Relaxed surfaces of Ni3Li2F4O2 (C2/m)

Miller indices refer to the conventional cell with roughly a = 8.3 Å, b = 8.2 Å, c = 12.4 Å, beta = 90.0°. A slab's termination, or an adsorbate's site, needn't be the most stable one. Unless it was free, the lattice is the bulk crystal's, which may come from another functional.

A (001) slab with CO added as an adsorbate (1 C, 16 F, 8 Li, 12 Ni and 9 O atoms), relaxed in r2SCAN with the first 30 atoms held:
46
Lattice="5.8481 0 0 0.027 5.848 0 0 0 24.6535" pbc="T T F"
F 5.358 0.637 5.547
Li 0.581 2.138 5.936
F 2.071 3.61 5.928
Ni 0.806 5.099 5.905
F 2.219 0.546 5.971
F 5.239 3.766 5.968
Li 3.904 5.425 6.001
Li 2.351 0.735 7.942
F 0.828 2.176 7.893
Li 5.091 3.467 7.928
Ni 2.276 3.557 7.943
F 0.857 5.02 7.908
F 3.671 4.995 7.899
F 3.664 2.161 7.989
O 2.25 0.671 10.03
O 2.262 3.582 9.957
O 5.175 3.581 10.024
Ni 0.775 5.079 10.02
O 5.16 0.665 10.142
Ni 0.756 2.093 10.056
Ni 3.739 2.094 10.073
Ni 3.752 5.076 10.059
O 0.809 5.036 12.012
Ni 2.216 0.626 12.098
Ni 5.203 0.631 12.133
O 0.802 2.125 12.124
Ni 2.232 3.608 12.08
Ni 5.214 3.608 12.095
O 3.725 5.038 12.13
O 3.713 2.125 12.197
F 2.295 0.694 14.236
Ni 3.685 2.141 14.205
Li 0.843 2.173 14.198
F 2.289 3.532 14.159
F 5.121 3.545 14.223
Li 3.641 4.966 14.213
F 5.146 0.738 14.333
Li 5.658 3.862 16.007
Li 2.284 0.451 16.13
F 3.642 1.949 16.205
F 0.636 2.172 16.166
F 3.933 5.118 16.177
Ni 5.182 0.743 16.459
F 0.825 5.294 16.535
C 5.111 0.845 18.375
O 5.122 0.881 19.502

A (001) slab with CO added as an adsorbate (1 C, 16 F, 8 Li, 12 Ni and 9 O atoms, net moment 2 μB), relaxed in r2SCAN with the first 30 atoms held:
46
Lattice="5.8481 0 0 0.027 5.848 0 0 0 24.6535" pbc="T T F"
F 5.358 0.637 5.547
Li 0.581 2.138 5.936
F 2.071 3.61 5.928
Ni 0.806 5.099 5.905
F 2.219 0.546 5.971
F 5.239 3.766 5.968
Li 3.904 5.425 6.001
Li 2.351 0.735 7.942
F 0.828 2.176 7.893
Li 5.091 3.467 7.928
Ni 2.276 3.557 7.943
F 0.857 5.02 7.908
F 3.671 4.995 7.899
F 3.664 2.161 7.989
O 2.25 0.671 10.03
O 2.262 3.582 9.957
O 5.175 3.581 10.024
Ni 0.775 5.079 10.02
O 5.16 0.665 10.142
Ni 0.756 2.093 10.056
Ni 3.739 2.094 10.073
Ni 3.752 5.076 10.059
O 0.809 5.036 12.012
Ni 2.216 0.626 12.098
Ni 5.203 0.631 12.133
O 0.802 2.125 12.124
Ni 2.232 3.608 12.08
Ni 5.214 3.608 12.095
O 3.725 5.038 12.13
O 3.713 2.125 12.197
F 2.293 0.695 14.244
Ni 3.69 2.137 14.204
Li 0.834 2.158 14.198
F 2.295 3.531 14.166
F 5.123 3.546 14.228
Li 3.665 4.98 14.202
F 5.136 0.736 14.295
Li 5.635 3.864 16.016
Li 2.28 0.448 16.131
F 3.669 1.941 16.209
F 0.62 2.161 16.181
F 3.942 5.129 16.192
Ni 5.173 0.746 16.527
F 0.799 5.313 16.551
C 5.137 0.876 18.434
O 5.273 0.948 19.553

A (001) slab (16 F, 8 Li, 12 Ni and 8 O atoms), relaxed in r2SCAN with the first 30 atoms held:
44
Lattice="5.8481 0 0 0.027 5.848 0 0 0 24.6535" pbc="T T F"
F 5.358 0.637 5.547
Li 0.581 2.138 5.936
F 2.071 3.61 5.928
Ni 0.806 5.099 5.905
F 2.219 0.546 5.971
F 5.239 3.766 5.968
Li 3.904 5.425 6.001
Li 2.351 0.735 7.942
F 0.828 2.176 7.893
Li 5.091 3.467 7.928
Ni 2.276 3.557 7.943
F 0.857 5.02 7.908
F 3.671 4.995 7.899
F 3.664 2.161 7.989
O 2.25 0.671 10.03
O 2.262 3.582 9.957
O 5.175 3.581 10.024
Ni 0.775 5.079 10.02
O 5.16 0.665 10.142
Ni 0.756 2.093 10.056
Ni 3.739 2.094 10.073
Ni 3.752 5.076 10.059
O 0.809 5.036 12.012
Ni 2.216 0.626 12.098
Ni 5.203 0.631 12.133
O 0.802 2.125 12.124
Ni 2.232 3.608 12.08
Ni 5.214 3.608 12.095
O 3.725 5.038 12.13
O 3.713 2.125 12.197
F 5.145 0.715 14.248
Ni 3.685 2.141 14.21
Li 0.862 2.225 14.21
F 2.297 3.536 14.164
Li 3.613 4.96 14.216
F 2.298 0.7 14.259
F 5.128 3.529 14.252
Li 5.572 3.777 16.143
Li 2.27 0.454 16.218
F 3.724 1.926 16.227
F 0.666 2.11 16.181
F 3.917 5.101 16.182
Ni 5.22 0.671 16.252
F 0.786 5.25 16.608

A (001) slab (16 F, 8 Li, 12 Ni and 8 O atoms), relaxed in HSE06+D4 with the first 30 atoms held:
44
Lattice="5.8481 0 0 0.027 5.848 0 0 0 24.6535" pbc="T T F"
F 5.358 0.637 5.547
Li 0.581 2.138 5.936
F 2.071 3.61 5.928
Ni 0.806 5.099 5.905
F 2.219 0.546 5.971
F 5.239 3.766 5.968
Li 3.904 5.425 6.001
Li 2.351 0.735 7.942
F 0.828 2.176 7.893
Li 5.091 3.467 7.928
Ni 2.276 3.557 7.943
F 0.857 5.02 7.908
F 3.671 4.995 7.899
F 3.664 2.161 7.989
O 2.25 0.671 10.03
O 2.262 3.582 9.957
O 5.175 3.581 10.024
Ni 0.775 5.079 10.02
O 5.16 0.665 10.142
Ni 0.756 2.093 10.056
Ni 3.739 2.094 10.073
Ni 3.752 5.076 10.059
O 0.809 5.036 12.012
Ni 2.216 0.626 12.098
Ni 5.203 0.631 12.133
O 0.802 2.125 12.124
Ni 2.232 3.608 12.08
Ni 5.214 3.608 12.095
O 3.725 5.038 12.13
O 3.713 2.125 12.197
Ni 3.678 2.139 14.215
Li 0.863 2.231 14.198
F 2.294 3.535 14.168
Li 3.618 4.95 14.203
F 2.301 0.685 14.263
F 5.14 0.724 14.251
F 5.13 3.524 14.251
Li 5.632 3.8 16.114
Li 2.305 0.392 16.207
F 3.708 1.894 16.228
F 0.651 2.132 16.18
F 3.947 5.085 16.185
Ni 5.231 0.674 16.262
F 0.81 5.264 16.626

A (001) slab with CO added as an adsorbate (1 C, 16 F, 8 Li, 12 Ni and 9 O atoms), relaxed in HSE06+D4 with the first 30 atoms held:
46
Lattice="5.8481 0 0 0.027 5.848 0 0 0 24.6535" pbc="T T F"
F 5.358 0.637 5.547
Li 0.581 2.138 5.936
F 2.071 3.61 5.928
Ni 0.806 5.099 5.905
F 2.219 0.546 5.971
F 5.239 3.766 5.968
Li 3.904 5.425 6.001
Li 2.351 0.735 7.942
F 0.828 2.176 7.893
Li 5.091 3.467 7.928
Ni 2.276 3.557 7.943
F 0.857 5.02 7.908
F 3.671 4.995 7.899
F 3.664 2.161 7.989
O 2.25 0.671 10.03
O 2.262 3.582 9.957
O 5.175 3.581 10.024
Ni 0.775 5.079 10.02
O 5.16 0.665 10.142
Ni 0.756 2.093 10.056
Ni 3.739 2.094 10.073
Ni 3.752 5.076 10.059
O 0.809 5.036 12.012
Ni 2.216 0.626 12.098
Ni 5.203 0.631 12.133
O 0.802 2.125 12.124
Ni 2.232 3.608 12.08
Ni 5.214 3.608 12.095
O 3.725 5.038 12.13
O 3.713 2.125 12.197
F 2.297 0.684 14.243
Ni 3.676 2.143 14.213
Li 0.845 2.187 14.193
F 2.285 3.534 14.164
F 5.117 3.547 14.222
Li 3.645 4.953 14.193
F 5.147 0.748 14.313
Li 5.718 3.904 15.975
Li 2.336 0.372 16.126
F 3.608 1.911 16.215
F 0.603 2.222 16.172
F 3.965 5.101 16.179
Ni 5.191 0.754 16.419
F 0.849 5.324 16.583
C 5.119 0.878 18.445
O 5.122 0.961 19.561
